Relaxed structures from a DFT study of these cases:
- perovskite BaTiO3 with 6 Zr for Ti in 8 formula units; one quasi-random cell, stress-free
- perovskite BaZrO3; stress-free

They can include metastable forms, forms that only their symmetry keeps from distorting, and reference structures, such as a clean host or a free molecule. Many lattices were held, and may come from another functional. Learned potentials proposed many of the starting structures, and made any amorphous part.

A crystal, started in the perovskite structure (Ba4TiZr3O12), relaxed in PBEsol with the lattice free:
{"group": "Cmc2_1", "cell": {"a": 11.656, "b": 11.668, "c": 8.326}, "sites": [["Ba", "4a", 0, 0.244, 0.5074], ["Ba", "4a", 0, 0.2445, 0.0071], ["Ba", "8b", 0.2455, 0.0004, 0.5072], ["O", "4a", 0, 0.0038, 0.9893], ["O", "4a", 0, 0.4813, 0.5046], ["O", "8b", 0.1203, 0.1203, 0.2536], ["O", "8b", 0.1203, 0.1204, 0.7459], ["O", "8b", 0.1257, 0.3745, 0.2346], ["O", "8b", 0.1259, 0.3747, 0.7721], ["O", "8b", 0.2434, 0.2608, 0.5033], ["Ti", "4a", 0, 0.0003, 0.7717], ["Zr", "4a", 0, 0.4999, 0.2558], ["Zr", "8b", 0.2499, 0.25, 0.2544]]}

A crystal, started in the perovskite structure (Ba4TiZr3O12), relaxed in r2SCAN+rVV10 with the lattice free:
{"group": "P4mm", "cell": {"a": 8.273, "c": 4.183}, "sites": [["Ba", "4d", 0.2455, 0.2455, 0.0138], ["O", "1a", 0, 0, 0.977], ["O", "1b", 0.5, 0.5, 0.0094], ["O", "2c", 0, 0.5, 0.0066], ["O", "4e", 0, 0.2404, 0.4999], ["O", "4f", 0.2487, 0.5, 0.5073], ["Ti", "1a", 0, 0, 0.544], ["Zr", "1b", 0.5, 0.5, 0.5113], ["Zr", "2c", 0, 0.5, 0.5085]]}

A crystal, started in the perovskite structure (Ba4TiZr3O12), relaxed in LDA with the lattice free:
{"group": "Cmc2_1", "cell": {"a": 11.563, "b": 11.584, "c": 8.247}, "sites": [["Ba", "4a", 0, 0.2431, 0.5068], ["Ba", "4a", 0, 0.2439, 0.0067], ["Ba", "8b", 0.2452, 0.0005, 0.5068], ["O", "4a", 0, 0.0042, 0.9907], ["O", "4a", 0, 0.4773, 0.5048], ["O", "8b", 0.1202, 0.1202, 0.2544], ["O", "8b", 0.1202, 0.1203, 0.7454], ["O", "8b", 0.1257, 0.3746, 0.2306], ["O", "8b", 0.1259, 0.3747, 0.7767], ["O", "8b", 0.2417, 0.2632, 0.5033], ["Ti", "4a", 0, 0.0003, 0.7707], ["Zr", "4a", 0, 0.4999, 0.2557], ["Zr", "8b", 0.25, 0.25, 0.2541]]}
